Relaxed structures from a DFT study of interstitial Rh in SiC (P63mc)

They can include metastable forms and reference structures, such as a clean host or a free molecule. Learned potentials proposed many of the starting structures, and made any amorphous part.

A periodic cell (C80RhSi80, charge +3), relaxed in HSE06:
161
Lattice="-6.1558 10.6622 0 7.6948 -2.6655 -10.0772 -12.3116 -5.3311 0" pbc="T T T"
Si -3.079 -5.329 -10.076
Si -4.618 -2.666 -10.074
Si -6.152 -0.002 -10.076
Si -3.079 0 -10.075
C -6.157 -5.336 -8.185
C -3.079 -5.338 -8.185
C -7.7 -2.664 -8.186
C -4.621 -2.667 -8.187
C -1.551 -2.674 -8.191
C 1.516 -2.659 -8.197
C 4.497 -2.602 -8.248
C -9.238 0.003 -8.174
C -6.159 0.003 -8.185
C -3.079 0 -8.189
C -0.014 -0.025 -8.195
C 3.066 -0.005 -8.202
C 1.534 2.528 -8.249
C -10.772 2.659 -8.173
C -7.571 2.736 -8.248
C -4.588 2.673 -8.195
C -1.528 2.668 -8.187
C -3.069 5.335 -8.189
C 0.006 5.334 -8.173
C -6.136 5.351 -8.196
Si -6.151 -3.55 -7.554
Si -3.083 -3.551 -7.555
Si -0.01 -3.543 -7.56
Si -4.611 -0.892 -7.555
Si -1.551 -0.903 -7.559
Si 1.528 -0.893 -7.559
Si 4.593 -0.847 -7.561
Si -0.033 1.723 -7.56
Si 3.102 1.737 -7.561
Si -6.091 1.775 -7.561
Si -3.068 1.772 -7.557
Si -9.002 1.91 -7.647
Si 1.535 4.179 -7.647
Si -4.612 4.446 -7.558
Si -7.664 4.498 -7.561
Si -3.14 7.105 -7.561
Si -0.23 7.235 -7.646
Si -4.616 -6.191 -7.526
Si -7.668 -0.902 -7.528
Si -1.564 4.427 -7.526
Rh -10.771 0.889 -6.887
C -7.694 -6.219 -5.67
C -9.233 -3.554 -5.67
C -6.155 -3.554 -5.663
C -3.077 -3.551 -5.663
C -10.774 -0.884 -5.662
C -7.679 -0.897 -5.652
C -4.614 -0.89 -5.664
C -1.54 -0.89 -5.665
C 1.538 -0.889 -5.665
C -12.307 1.773 -5.66
C -9.239 1.773 -5.662
C -6.154 1.776 -5.673
C -3.078 1.772 -5.665
C -0.002 1.776 -5.669
C -7.695 4.444 -5.671
C -4.62 4.444 -5.666
C -6.158 7.109 -5.666
C -3.08 7.107 -5.67
C -1.557 4.432 -5.647
C -10.771 4.46 -5.649
Si -6.162 -5.318 -5.03
Si -7.686 -2.678 -5.03
Si -4.614 -2.664 -5.036
Si -1.539 -2.663 -5.041
Si -9.167 -0.039 -4.965
Si -6.137 0 -5.033
Si -3.076 -0.005 -5.039
Si -0.004 -0.01 -5.04
Si 3.069 -0.005 -5.035
Si -1.549 2.647 -5.028
Si 1.537 2.622 -5.034
Si -10.772 2.742 -4.963
Si -7.657 2.687 -5.039
Si -4.608 2.669 -5.042
Si -9.223 5.348 -5.029
Si -6.151 5.337 -5.038
Si -3.097 5.332 -5.029
Si -0.068 5.291 -4.963
Si -4.626 7.999 -5.039
Si -1.577 8.016 -5.034
C -10.774 -2.659 -3.157
C -7.694 -2.664 -3.152
C -4.616 -2.666 -3.15
C -6.158 0 -3.155
C 0 0 -3.151
C -13.845 2.661 -3.157
C -7.705 2.659 -3.166
C -4.616 2.666 -3.161
C -12.309 5.331 -3.151
C -6.157 5.33 -3.15
C -7.695 7.997 -3.151
C -4.616 7.996 -3.151
C -9.231 -5.33 -3.149
C -12.317 -0.003 -3.119
C -9.234 -0.004 -3.123
C -3.079 -0.001 -3.149
C -10.773 2.669 -3.12
C -1.54 2.662 -3.145
C -9.231 5.332 -3.147
C -3.081 5.332 -3.146
Si -10.775 -4.446 -2.527
Si -7.685 -4.437 -2.528
Si -12.317 -1.789 -2.504
Si -9.229 -1.789 -2.506
Si -6.151 -1.776 -2.521
Si -3.079 -1.779 -2.527
Si -13.863 0.889 -2.505
Si -10.774 0.888 -2.498
Si -7.686 0.888 -2.511
Si -4.621 0.891 -2.536
Si -1.541 0.885 -2.524
Si -6.154 3.547 -2.539
Si -15.393 3.554 -2.527
Si -12.318 3.564 -2.505
Si -9.226 3.563 -2.507
Si -3.081 3.552 -2.519
Si -10.769 6.223 -2.519
Si -7.695 6.223 -2.525
Si -4.619 6.219 -2.524
Si -6.158 8.884 -2.537
C -6.164 3.533 -0.652
C -10.771 -4.443 -0.623
C -12.312 -1.781 -0.618
C -9.235 -1.783 -0.62
C -6.15 -1.774 -0.628
C -13.854 0.89 -0.618
C -10.776 0.888 -0.618
C -7.702 0.885 -0.627
C -4.634 0.895 -0.649
C -1.54 0.886 -0.619
C -15.388 3.554 -0.623
C -12.315 3.555 -0.619
C -9.233 3.555 -0.62
C -3.08 3.553 -0.623
C -13.829 6.231 -0.643
C -10.766 6.221 -0.626
C -7.692 6.221 -0.621
C -4.62 6.218 -0.619
C -9.231 8.886 -0.622
C -6.155 8.885 -0.632
Si -3.108 0.014 -0.062
Si -15.357 5.349 -0.061
Si -6.159 5.297 -0.062
Si -7.686 -2.658 -0.008
Si -9.239 -0.004 0.001
Si -6.165 0.001 -0.011
Si 0 -0.01 -0.035
Si -7.702 2.655 -0.007
Si -4.622 2.663 -0.019
Si -1.54 2.668 -0.002
Si -12.3 5.334 -0.007
Si -9.235 5.331 -0.003
Si -3.076 5.329 -0.002
Si -10.774 7.994 -0.006
Si -7.687 8.002 -0.036
Si -4.625 8.001 -0.036

A periodic cell (C80RhSi80, charge +2, net moment 1 μB), relaxed in HSE06:
161
Lattice="-6.1558 10.6622 0 7.6948 -2.6655 -10.0772 -12.3116 -5.3311 0" pbc="T T T"
Si -4.618 -2.664 -10.073
Si -1.541 -2.666 -10.076
Si -6.155 0 -10.074
Si -3.078 0.002 -10.074
Si -1.537 2.668 -10.076
Si 4.615 2.668 -10.076
C -6.165 -5.317 -8.188
C -3.069 -5.318 -8.187
C -7.703 -2.659 -8.183
C -4.62 -2.661 -8.186
C -1.546 -2.668 -8.19
C 1.522 -2.66 -8.196
C 4.512 -2.605 -8.245
C -9.235 0.003 -8.174
C -6.159 0.006 -8.184
C -3.078 0.001 -8.188
C -0.012 -0.025 -8.193
C 3.068 -0.006 -8.201
C 1.535 2.529 -8.243
C -10.773 2.738 -8.228
C -7.584 2.735 -8.242
C -4.591 2.673 -8.192
C -1.528 2.667 -8.184
C -3.069 5.335 -8.189
C 0.004 5.331 -8.173
C -6.135 5.351 -8.194
Si -9.053 1.931 -7.657
Si -0.178 7.255 -7.656
Si -4.616 -6.172 -7.554
Si -6.156 -3.542 -7.555
Si -3.079 -3.543 -7.555
Si -0.006 -3.543 -7.559
Si -4.614 -0.888 -7.555
Si -1.548 -0.9 -7.557
Si 1.531 -0.894 -7.558
Si 4.598 -0.851 -7.562
Si -0.028 1.724 -7.554
Si 3.099 1.737 -7.555
Si -6.105 1.78 -7.56
Si -3.068 1.774 -7.557
Si 1.536 4.18 -7.615
Si -4.61 4.447 -7.557
Si -7.666 4.496 -7.561
Si -3.125 7.107 -7.561
Si -7.679 -0.892 -7.533
Si -1.553 4.434 -7.532
Rh -10.77 0.87 -6.852
C -7.691 -6.225 -5.669
C -9.229 -3.573 -5.663
C -6.155 -3.553 -5.662
C -3.077 -3.55 -5.662
C -7.683 -0.898 -5.653
C -4.616 -0.89 -5.664
C -1.542 -0.895 -5.664
C 1.539 -0.895 -5.663
C -6.154 1.777 -5.671
C -3.078 1.772 -5.665
C -0.005 1.757 -5.663
C -7.693 4.445 -5.67
C -4.617 4.443 -5.665
C -10.77 4.463 -5.661
C -6.156 7.108 -5.664
C -3.077 7.106 -5.668
C -10.773 -0.971 -5.616
C -12.313 1.782 -5.646
C -9.231 1.785 -5.648
C -1.552 4.43 -5.65
Si -6.159 -5.321 -5.036
Si -7.691 -2.679 -5.032
Si -4.615 -2.664 -5.037
Si -1.539 -2.666 -5.039
Si -9.188 -0.052 -4.974
Si -6.143 -0.001 -5.036
Si -3.077 -0.005 -5.041
Si -0.005 -0.018 -5.037
Si 3.077 -0.015 -5.035
Si -1.544 2.647 -5.032
Si 1.538 2.599 -5.011
Si -10.771 2.74 -4.969
Si -7.669 2.679 -5.04
Si -4.61 2.668 -5.043
Si -9.225 5.345 -5.035
Si -6.151 5.335 -5.038
Si -3.09 5.33 -5.031
Si -0.046 5.277 -4.972
Si -4.622 7.995 -5.038
Si -1.562 8.005 -5.034
C -7.694 -2.666 -3.151
C -4.616 -2.666 -3.15
C -6.158 0 -3.155
C -3.08 -0.002 -3.152
C -13.846 2.661 -3.152
C -7.701 2.661 -3.161
C -4.615 2.666 -3.161
C -12.307 5.33 -3.152
C -9.228 -5.337 -3.148
C -10.772 -2.68 -3.136
C -12.314 -0.007 -3.119
C -9.235 -0.007 -3.123
C 0 -0.003 -3.149
C -10.772 2.672 -3.118
C -1.539 2.664 -3.148
C -9.23 5.332 -3.148
C -6.156 5.33 -3.149
C -3.079 5.332 -3.146
C -7.694 7.996 -3.149
C -4.617 7.995 -3.148
Si -10.77 -4.453 -2.519
Si -7.685 -4.44 -2.528
Si -12.313 -1.793 -2.503
Si -9.232 -1.792 -2.505
Si -6.152 -1.777 -2.521
Si -3.078 -1.779 -2.525
Si -13.859 0.888 -2.506
Si -10.773 0.888 -2.5
Si -7.689 0.888 -2.513
Si -4.622 0.891 -2.535
Si -1.543 0.888 -2.528
Si -6.154 3.547 -2.536
Si -15.39 3.55 -2.521
Si -12.318 3.562 -2.505
Si -9.225 3.563 -2.507
Si -3.08 3.553 -2.52
Si -10.769 6.222 -2.519
Si -7.694 6.222 -2.522
Si -4.618 6.22 -2.52
Si -6.157 8.884 -2.527
C -10.762 -4.438 -0.628
C -12.312 -1.778 -0.616
C -9.231 -1.778 -0.619
C -6.149 -1.773 -0.628
C -13.854 0.891 -0.617
C -10.775 0.89 -0.617
C -7.7 0.886 -0.627
C -4.633 0.896 -0.648
C -1.548 0.897 -0.634
C -6.162 3.536 -0.649
C -15.389 3.556 -0.62
C -12.314 3.557 -0.617
C -9.231 3.557 -0.618
C -3.082 3.559 -0.625
C -13.829 6.231 -0.642
C -10.764 6.222 -0.625
C -7.69 6.223 -0.619
C -4.622 6.223 -0.618
C -9.23 8.888 -0.623
C -6.155 8.899 -0.626
Si -3.103 0.016 -0.057
Si -15.359 5.349 -0.052
Si -6.158 5.301 -0.051
Si -10.769 -2.66 0.001
Si -7.685 -2.658 -0.006
Si -6.162 0.002 -0.009
Si -0.001 0.021 -0.039
Si -7.699 2.657 -0.005
Si -4.621 2.664 -0.016
Si -1.544 2.673 -0.003
Si -12.3 5.335 -0.004
Si -10.77 7.997 -0.005
Si -7.682 8.006 -0.02
Si -4.629 8.006 -0.019

A periodic cell (C80RhSi80, charge +1, net moment 2 μB), relaxed in HSE06:
161
Lattice="-6.1558 10.6622 0 7.6948 -2.6655 -10.0772 -12.3116 -5.3311 0" pbc="T T T"
Rh -9.577 3.355 -8.775
C -6.194 -5.304 -8.188
C -3.027 -5.233 -8.169
C -7.696 -2.667 -8.193
C -4.621 -2.66 -8.19
C 1.529 -2.658 -8.194
C 4.575 -2.669 -8.191
C -1.527 -2.64 -8.192
C -9.227 -0.045 -8.186
C -6.15 -0.005 -8.188
C -3.077 -0.002 -8.191
C 0.005 0.008 -8.194
C 3.075 0 -8.191
C -7.582 2.66 -8.167
C -4.586 2.665 -8.189
C -1.535 2.651 -8.193
C 1.541 2.665 -8.19
C -6.127 5.348 -8.19
C -3.075 5.329 -8.19
C -0.021 5.297 -8.19
C -10.971 2.551 -7.854
Si -6.169 -3.531 -7.556
Si -3.063 -3.498 -7.554
Si 0.001 -3.538 -7.559
Si -7.68 -0.911 -7.555
Si -4.614 -0.888 -7.56
Si -1.531 -0.874 -7.565
Si 1.536 -0.884 -7.566
Si 4.599 -0.894 -7.551
Si -3.063 1.77 -7.56
Si 0.005 1.777 -7.565
Si 3.077 1.776 -7.563
Si -4.601 4.44 -7.555
Si -1.553 4.415 -7.56
Si 1.528 4.431 -7.55
Si -3.109 7.106 -7.56
Si -6.096 1.764 -7.548
Si -7.621 4.485 -7.501
Si -0.155 7.019 -7.472
Si -4.688 -6.042 -7.435
Si -9.112 1.627 -7.434
C -7.691 -6.228 -5.661
C -9.232 -3.554 -5.67
C -6.159 -3.554 -5.662
C -3.081 -3.545 -5.665
C -10.777 -0.88 -5.661
C -7.694 -0.89 -5.661
C -4.621 -0.892 -5.669
C -1.542 -0.887 -5.674
C 1.538 -0.889 -5.672
C -6.143 1.773 -5.658
C -3.077 1.772 -5.667
C 0.001 1.778 -5.672
C -4.617 4.441 -5.661
C -1.546 4.434 -5.666
C -6.16 7.108 -5.666
C -3.089 7.104 -5.666
C -12.364 1.746 -5.6
C -9.216 1.759 -5.599
C -7.69 4.445 -5.634
C -10.781 4.466 -5.601
Si -1.543 -2.663 -5.051
Si -3.084 -0.005 -5.054
Si -0.004 -0.001 -5.062
Si 3.082 -0.004 -5.059
Si -1.541 2.662 -5.052
Si 1.539 2.671 -5.058
Si -4.62 7.996 -5.052
Si -6.175 -5.32 -5.008
Si -7.696 -2.666 -5.042
Si -4.62 -2.663 -5.038
Si -9.232 -0.021 -5.008
Si -6.153 -0.003 -5.036
Si -10.794 2.652 -5.042
Si -7.673 2.665 -5.015
Si -4.609 2.665 -5.035
Si -9.225 5.348 -5.017
Si -6.146 5.337 -5.026
Si -3.08 5.328 -5.038
Si -0.015 5.31 -5.013
Si -1.564 7.993 -5.013
C -9.22 -5.336 -3.177
C -10.77 -2.651 -3.177
C -7.692 -2.664 -3.155
C -4.619 -2.667 -3.151
C -3.092 -0.007 -3.172
C -0.007 -0.004 -3.171
C -10.776 2.663 -3.151
C -1.541 2.671 -3.167
C -7.705 7.989 -3.169
C -4.612 7.991 -3.167
C -12.314 -0.008 -3.136
C -9.232 -0.002 -3.136
C -6.157 -0.001 -3.15
C -13.858 2.667 -3.135
C -7.687 2.669 -3.138
C -4.614 2.667 -3.148
C -12.313 5.333 -3.136
C -9.23 5.333 -3.139
C -6.15 5.334 -3.143
C -3.076 5.331 -3.149
Si -10.753 -4.432 -2.607
Si -1.569 0.898 -2.576
Si -6.161 8.855 -2.575
Si -7.688 -4.436 -2.529
Si -12.315 -1.78 -2.532
Si -9.224 -1.775 -2.529
Si -6.154 -1.775 -2.52
Si -3.081 -1.779 -2.53
Si -13.852 0.887 -2.515
Si -10.774 0.887 -2.515
Si -7.69 0.891 -2.515
Si -4.62 0.889 -2.523
Si -15.393 3.553 -2.531
Si -12.313 3.553 -2.514
Si -9.234 3.552 -2.519
Si -6.149 3.558 -2.512
Si -3.077 3.556 -2.521
Si -10.769 6.221 -2.515
Si -7.692 6.218 -2.516
Si -4.612 6.22 -2.518
C -10.684 -4.392 -0.772
C -1.583 0.898 -0.682
C -6.168 8.843 -0.681
C -12.318 -1.767 -0.635
C -6.149 -1.773 -0.626
C -9.202 -1.749 -0.636
C -13.849 0.889 -0.623
C -10.771 0.89 -0.622
C -7.686 0.901 -0.626
C -4.618 0.89 -0.628
C -15.383 3.544 -0.635
C -12.308 3.555 -0.621
C -9.231 3.553 -0.626
C -6.147 3.561 -0.622
C -3.07 3.554 -0.625
C -13.809 6.233 -0.635
C -10.759 6.221 -0.624
C -7.691 6.218 -0.624
C -4.611 6.228 -0.623
C -9.235 8.884 -0.632
Si -0.04 -0.023 -0.348
Si -10.752 -2.577 -0.069
Si -15.301 5.305 -0.068
Si -13.844 -2.668 -0.005
Si -7.68 -2.657 -0.001
Si -12.313 0.011 -0.001
Si -9.221 0.024 -0.002
Si -6.156 0.005 -0.004
Si -3.093 -0.01 -0.007
Si -16.925 2.673 -0.004
Si -13.841 2.66 0
Si -10.768 2.667 0
Si -7.687 2.674 -0.004
Si -4.612 2.667 -0.002
Si -12.285 5.331 0.001
Si -9.226 5.327 -0.003
Si -6.149 5.336 -0.001
Si -3.075 5.332 -0.003
Si -10.771 7.996 -0.002
Si -7.709 7.989 -0.005

A periodic cell (C80RhSi80, net moment 1 μB), relaxed in HSE06:
161
Lattice="-6.1558 10.6622 0 7.6948 -2.6655 -10.0772 -12.3116 -5.3311 0" pbc="T T T"
Si -6.158 0.009 -10.076
C 1.535 2.612 -8.254
C -6.161 -5.329 -8.194
C -3.075 -5.33 -8.191
C -7.698 -2.665 -8.188
C -4.617 -2.665 -8.196
C -1.542 -2.669 -8.201
C 1.539 -2.664 -8.195
C 4.596 -2.655 -8.224
C -9.229 -0.014 -8.211
C -6.15 0.007 -8.19
C -3.074 -0.002 -8.201
C -0.002 -0.009 -8.196
C 3.076 -0.002 -8.199
C -10.775 2.685 -8.213
C -7.669 2.681 -8.219
C -4.608 2.671 -8.197
C -1.536 2.662 -8.195
C -6.153 5.338 -8.2
C -3.086 5.336 -8.202
C -0.037 5.33 -8.249
Si -4.62 -6.214 -7.574
Si -6.159 -3.553 -7.566
Si -3.078 -3.554 -7.567
Si 0 -3.55 -7.568
Si -7.692 -0.883 -7.572
Si -4.61 -0.888 -7.569
Si -1.539 -0.896 -7.569
Si 1.539 -0.889 -7.565
Si 4.61 -0.888 -7.567
Si -9.204 1.804 -7.595
Si -6.144 1.786 -7.565
Si -3.074 1.775 -7.569
Si -0.002 1.761 -7.565
Si 3.072 1.773 -7.572
Si -7.686 4.45 -7.565
Si -4.619 4.449 -7.568
Si -1.551 4.443 -7.578
Si 1.486 4.37 -7.647
Si -3.082 7.111 -7.568
Si -0.03 7.124 -7.6
Rh -10.678 0.668 -5.873
C -11.106 -1.206 -5.801
C -7.712 -6.2 -5.67
C -9.236 -3.554 -5.672
C -6.157 -3.552 -5.672
C -3.079 -3.554 -5.673
C -7.588 -0.907 -5.672
C -4.581 -0.895 -5.675
C -1.543 -0.914 -5.675
C 1.539 -0.888 -5.67
C -0.04 1.698 -5.668
C -6.12 1.79 -5.668
C -3.079 1.762 -5.675
C -12.433 1.853 -5.695
C -9.091 1.936 -5.673
C -4.64 4.449 -5.674
C -1.644 4.41 -5.678
C -10.778 4.486 -5.677
C -7.672 4.481 -5.669
C -6.156 7.122 -5.674
C -3.099 7.115 -5.67
Si -4.615 -2.669 -5.051
Si -3.061 -0.008 -5.052
Si -1.55 2.635 -5.051
Si -4.595 2.673 -5.05
Si -6.17 -5.318 -5.049
Si -7.691 -2.675 -5.044
Si -1.545 -2.673 -5.049
Si -6.08 0.011 -5.046
Si -0.017 -0.043 -5.045
Si 3.072 0.006 -5.047
Si 1.491 2.556 -5.025
Si -7.616 2.727 -5.019
Si -10.772 2.781 -4.982
Si -9.224 5.343 -5.05
Si -3.128 5.341 -5.045
Si -6.153 5.356 -5.048
Si -4.625 8.005 -5.047
Si -1.583 8.03 -5.035
Si -8.88 0.104 -4.895
Si -0.215 5.284 -4.944
C -9.234 -5.326 -3.157
C -7.689 -2.664 -3.159
C -4.617 -2.666 -3.165
C -6.135 0.008 -3.156
C -3.07 0.001 -3.165
C 0.001 -0.007 -3.155
C -4.603 2.672 -3.162
C -1.538 2.662 -3.159
C -12.312 5.333 -3.159
C -9.232 5.332 -3.162
C -6.151 5.34 -3.16
C -3.084 5.338 -3.154
C -7.696 7.996 -3.162
C -4.618 8.002 -3.158
C -10.773 -2.674 -3.143
C -12.344 -0.008 -3.102
C -9.172 0.006 -3.08
C -13.859 2.674 -3.146
C -10.77 2.685 -3.127
C -7.67 2.681 -3.136
Si -10.772 -4.449 -2.517
Si -7.691 -4.44 -2.528
Si -12.315 -1.793 -2.508
Si -9.225 -1.791 -2.515
Si -6.149 -1.773 -2.528
Si -3.08 -1.775 -2.538
Si -13.872 0.903 -2.497
Si -10.768 0.888 -2.545
Si -7.647 0.911 -2.477
Si -4.6 0.897 -2.529
Si -1.536 0.886 -2.529
Si -15.394 3.562 -2.522
Si -12.322 3.564 -2.512
Si -9.217 3.565 -2.513
Si -6.136 3.564 -2.523
Si -3.072 3.559 -2.525
Si -10.771 6.221 -2.529
Si -7.694 6.221 -2.533
Si -4.618 6.227 -2.526
Si -6.158 8.883 -2.524
C -9.244 8.892 -0.653
C -10.769 -4.444 -0.63
C -12.311 -1.782 -0.619
C -9.234 -1.781 -0.627
C -6.156 -1.771 -0.635
C -13.858 0.897 -0.612
C -10.771 0.888 -0.642
C -7.679 0.895 -0.604
C -4.615 0.895 -0.641
C -1.54 0.891 -0.638
C -6.147 3.546 -0.644
C -15.388 3.561 -0.633
C -12.312 3.559 -0.624
C -9.226 3.555 -0.625
C -3.074 3.559 -0.63
C -13.842 6.226 -0.639
C -10.769 6.221 -0.634
C -7.695 6.216 -0.646
C -4.617 6.219 -0.638
C -6.158 8.885 -0.634
Si -10.771 -2.669 -0.001
Si -7.691 -2.662 -0.009
Si -12.312 0.001 -0.008
Si -9.232 0 -0.011
Si -6.145 0.003 -0.001
Si -3.084 0.005 -0.024
Si -0.001 0.004 -0.015
Si -10.769 2.665 -0.011
Si -7.685 2.67 0.001
Si -4.613 2.667 -0.009
Si -1.541 2.664 -0.004
Si -15.378 5.339 -0.018
Si -12.307 5.337 -0.007
Si -9.229 5.333 -0.007
Si -6.155 5.315 -0.038
Si -3.083 5.335 0
Si -10.773 8.001 -0.014
Si -7.711 7.999 -0.036
Si -4.614 7.996 -0.016

A periodic cell (C80RhSi80, charge -1), relaxed in HSE06:
161
Lattice="-6.1558 10.6622 0 7.6948 -2.6655 -10.0772 -12.3116 -5.3311 0" pbc="T T T"
Si -0.008 -5.336 -10.074
Si -4.621 -2.66 -10.07
Si -1.536 -2.655 -10.071
Si 4.6 -2.67 -10.072
Si -6.151 -0.006 -10.07
Si -4.605 2.663 -10.068
Si -3.082 5.328 -10.074
Si -0.01 5.32 -10.073
Rh -9.243 3.545 -8.797
C -6.189 -5.316 -8.194
C -7.693 -2.665 -8.191
C 1.526 -2.66 -8.19
C 4.572 -2.677 -8.187
C -4.625 -2.642 -8.184
C -1.53 -2.631 -8.185
C -9.233 -0.035 -8.194
C -6.137 -0.018 -8.183
C -3.075 0 -8.188
C 0.004 0.01 -8.195
C 3.072 0.001 -8.194
C -4.579 2.657 -8.18
C -1.532 2.653 -8.192
C 1.541 2.663 -8.194
C -6.125 5.349 -8.188
C -3.079 5.325 -8.186
C -0.028 5.299 -8.187
C -3.073 -5.149 -8.12
C -10.944 2.569 -8.119
C -7.53 2.58 -8.117
Si -6.155 -3.545 -7.56
Si -0.008 -3.54 -7.558
Si -7.685 -0.892 -7.56
Si -4.616 -0.89 -7.556
Si -1.532 -0.873 -7.564
Si 1.536 -0.886 -7.567
Si 4.604 -0.899 -7.566
Si -3.06 1.771 -7.557
Si 0.008 1.779 -7.566
Si 3.081 1.778 -7.568
Si -4.608 4.433 -7.555
Si -1.548 4.423 -7.559
Si 1.528 4.439 -7.566
Si -3.103 7.104 -7.559
Si -4.694 -6.181 -7.495
Si -3.078 -3.489 -7.533
Si -9.236 1.692 -7.494
Si -6.097 1.745 -7.531
Si -7.622 4.485 -7.493
Si -0.068 7.069 -7.536
C -7.691 -6.228 -5.674
C -9.231 -3.553 -5.677
C -6.154 -3.555 -5.662
C -10.776 -0.88 -5.674
C -7.693 -0.887 -5.662
C -4.617 -0.889 -5.659
C -1.542 -0.885 -5.674
C 1.538 -0.889 -5.676
C -3.071 1.773 -5.662
C 0.003 1.779 -5.675
C -4.619 4.438 -5.657
C -1.546 4.434 -5.664
C -6.163 7.109 -5.661
C -3.09 7.104 -5.663
C -3.08 -3.525 -5.64
C -12.344 1.758 -5.643
C -9.234 1.769 -5.626
C -6.128 1.761 -5.636
C -10.781 4.445 -5.627
C -7.687 4.447 -5.623
Si -0.006 -0.001 -5.06
Si 3.085 -0.005 -5.062
Si 1.541 2.675 -5.061
Si -6.162 -5.331 -5.029
Si -7.694 -2.666 -5.047
Si -4.619 -2.66 -5.028
Si -1.543 -2.657 -5.034
Si -9.235 -0.005 -5.028
Si -6.151 -0.005 -5.028
Si -3.079 -0.003 -5.042
Si -10.79 2.655 -5.044
Si -7.681 2.658 -5.042
Si -4.607 2.66 -5.028
Si -1.537 2.661 -5.044
Si -9.235 5.346 -5.042
Si -6.151 5.335 -5.023
Si -3.081 5.328 -5.038
Si -0.009 5.325 -5.035
Si -4.623 7.997 -5.046
Si -1.55 7.991 -5.036
C -9.223 -5.338 -3.19
C -10.772 -2.653 -3.19
C -7.694 -2.666 -3.16
C -12.314 -0.003 -3.15
C -3.084 -0.004 -3.155
C -0.013 -0.007 -3.189
C -13.854 2.665 -3.15
C -1.54 2.664 -3.16
C -4.618 7.996 -3.16
C -4.623 -2.666 -3.141
C -9.235 -0.002 -3.146
C -6.158 -0.006 -3.141
C -10.779 2.662 -3.148
C -7.691 2.664 -3.147
C -4.611 2.666 -3.142
C -12.314 5.331 -3.146
C -9.235 5.333 -3.148
C -6.151 5.334 -3.14
C -3.077 5.331 -3.149
C -7.697 7.997 -3.149
Si -10.774 -4.443 -2.595
Si -7.696 -4.441 -2.531
Si -12.312 -1.78 -2.533
Si -9.233 -1.779 -2.532
Si -6.16 -1.78 -2.511
Si -3.08 -1.778 -2.517
Si -13.849 0.889 -2.518
Si -10.775 0.886 -2.518
Si -7.696 0.889 -2.516
Si -4.619 0.886 -2.517
Si -1.543 0.887 -2.536
Si -15.392 3.554 -2.534
Si -12.315 3.553 -2.517
Si -9.236 3.552 -2.525
Si -6.154 3.554 -2.517
Si -3.074 3.554 -2.516
Si -10.773 6.218 -2.515
Si -7.696 6.22 -2.518
Si -4.613 6.223 -2.515
Si -6.156 8.884 -2.533
C -10.771 -4.44 -0.818
C -12.33 -1.757 -0.644
C -9.214 -1.754 -0.642
C -6.16 -1.779 -0.619
C -13.849 0.889 -0.625
C -10.774 0.888 -0.622
C -7.695 0.896 -0.624
C -4.627 0.887 -0.624
C -1.574 0.891 -0.646
C -15.38 3.529 -0.644
C -12.311 3.553 -0.622
C -9.235 3.551 -0.628
C -6.153 3.557 -0.625
C -3.075 3.554 -0.624
C -13.82 6.225 -0.641
C -10.766 6.217 -0.622
C -7.696 6.212 -0.625
C -4.613 6.223 -0.624
C -9.239 8.882 -0.623
C -6.168 8.855 -0.644
Si -10.772 -2.59 -0.057
Si -0.072 -0.041 -0.058
Si -15.322 5.294 -0.057
Si -13.844 -2.671 -0.002
Si -15.387 0.001 -0.001
Si -6.164 -0.001 0
Si -16.928 2.675 -0.001
Si -10.773 2.664 0.001
Si -7.693 2.67 -0.004
Si -4.616 2.665 -0.004
Si -9.231 5.325 -0.002
Si -6.152 5.334 -0.004
